Relaxed structures: In0.3125Al0.625Ga0.0625P0.625Sb0.375/InP on InP(001)

Each layer is strained to the substrate's lattice, and an alloy is one quasirandom cell.

Bulk In0.3125Al0.625Ga0.0625P0.625Sb0.375, strained in its (001) plane (10 Al, 1 Ga, 5 In, 10 P and 6 Sb atoms), relaxed in r2SCAN+rVV10:
32
Lattice="8.3226 0 0 0 8.3226 0 0 0 11.5784" pbc="T T T"
Al 0.004 0.154 0.874
Al 0.004 4.012 0.867
Ga 4.166 0.01 0.973
Al 4.167 4.153 1.019
P 2.043 4.013 2.141
P 2.037 0.145 2.163
P 6.296 4.125 2.23
P 6.306 0.035 2.253
In 1.939 6.232 3.413
Al 6.426 6.225 3.46
Al 2.067 2.093 3.553
Al 6.267 2.096 3.599
P 4.128 2.089 4.799
P 0.042 2.171 4.885
Sb 4.245 6.249 4.898
P 8.259 6.138 4.955
In 0.066 0.002 6.302
Al 0.101 4.146 6.291
In 4.051 0.172 6.466
In 4.052 4.006 6.472
P 1.918 4.207 7.859
Sb 6.378 4.097 7.971
P 2.008 8.273 7.951
Sb 6.279 0.06 8.072
Al 2.027 6.227 9.209
In 1.921 2.096 9.388
Al 6.241 6.213 9.506
Al 6.445 2.106 9.66
Sb 4.21 2.099 11
Sb 0.059 6.244 10.991
Sb 4.069 6.222 10.963
P 8.3 2.083 11.07

A superlattice of the two layers (16 Al, 2 Ga, 30 In, 41 P and 7 Sb atoms), relaxed in r2SCAN:
96
Lattice="8.3226 0 0 0 8.3226 0 0 0 35.0274" pbc="T T T"
Al 8.322 0.054 0.787
Al 4.205 4.14 0.823
Al 8.32 4.11 0.772
Ga 4.208 0.025 0.858
P 2.064 0.125 2.039
P 2.081 4.035 1.989
P 6.288 4.131 2.123
P 6.314 0.029 2.173
In 1.987 6.224 3.329
Al 2.079 2.102 3.423
Al 6.415 6.218 3.385
Al 6.279 2.103 3.506
P 4.13 2.092 4.72
P 0.061 2.175 4.799
P 8.28 6.136 4.862
Sb 4.261 6.248 4.867
In 0.067 0.001 6.244
Al 0.107 4.148 6.229
In 4.054 0.183 6.423
In 4.055 3.996 6.431
P 1.914 4.205 7.821
Sb 6.388 4.094 7.938
P 2.006 8.276 7.916
Sb 6.285 0.065 8.047
Al 2.023 6.225 9.187
In 1.916 2.098 9.377
Al 6.244 6.209 9.494
Al 6.448 2.111 9.656
Sb 4.202 2.114 11.007
Sb 0.063 6.24 10.999
Sb 4.061 6.209 10.957
P 8.301 2.089 11.086
Ga 4.148 0.007 12.546
Al 0.003 0.155 12.478
Al 0.005 4.012 12.488
Al 4.146 4.157 12.638
P 6.278 0.031 13.828
P 2.042 0.145 13.789
P 2.03 4.017 13.815
P 6.288 4.13 13.849
Al 6.396 6.248 15.077
In 1.907 6.252 15.102
Al 2.072 2.073 15.232
Al 6.239 2.073 15.205
P 4.16 2.078 16.499
P 8.308 2.073 16.499
Sb 4.242 6.244 16.561
P 8.193 6.244 16.611
In 8.284 0.035 18.077
In 8.285 4.122 18.066
In 4.162 0.139 18.18
In 4.162 4.022 18.175
P 2.038 0.029 19.599
P 6.253 0.043 19.643
P 2.037 4.13 19.594
P 6.254 4.116 19.638
In 2.041 2.081 21.131
In 2.071 6.24 21.071
In 6.235 6.24 21.087
In 6.264 2.081 21.174
P 4.143 2.08 22.607
P 4.149 6.241 22.58
P 8.319 6.241 22.588
P 0.003 2.081 22.664
In 0 4.179 24.116
In 4.155 4.166 24.096
In 0 8.304 24.116
In 4.155 8.316 24.095
P 2.083 4.166 25.602
P 6.235 4.166 25.598
P 2.083 8.317 25.603
P 6.235 8.317 25.599
In 2.084 2.081 27.094
In 6.244 2.081 27.095
In 2.085 6.241 27.098
In 6.243 6.241 27.1
P 0.005 2.082 28.595
P 4.163 2.082 28.594
P 0.007 6.24 28.59
P 4.162 6.241 28.586
In 0.014 4.165 30.095
In 4.164 4.169 30.085
In 0.014 8.319 30.088
In 4.163 8.315 30.081
P 2.097 4.171 31.599
P 6.245 4.18 31.573
P 2.095 8.313 31.59
P 6.247 8.304 31.564
In 6.239 2.075 33.02
In 2.113 2.076 33.075
In 2.096 6.248 33.114
In 6.255 6.247 33.096
P 8.31 2.077 34.514
P 4.208 2.076 34.575
P 0.006 6.246 34.619
P 4.186 6.249 34.63
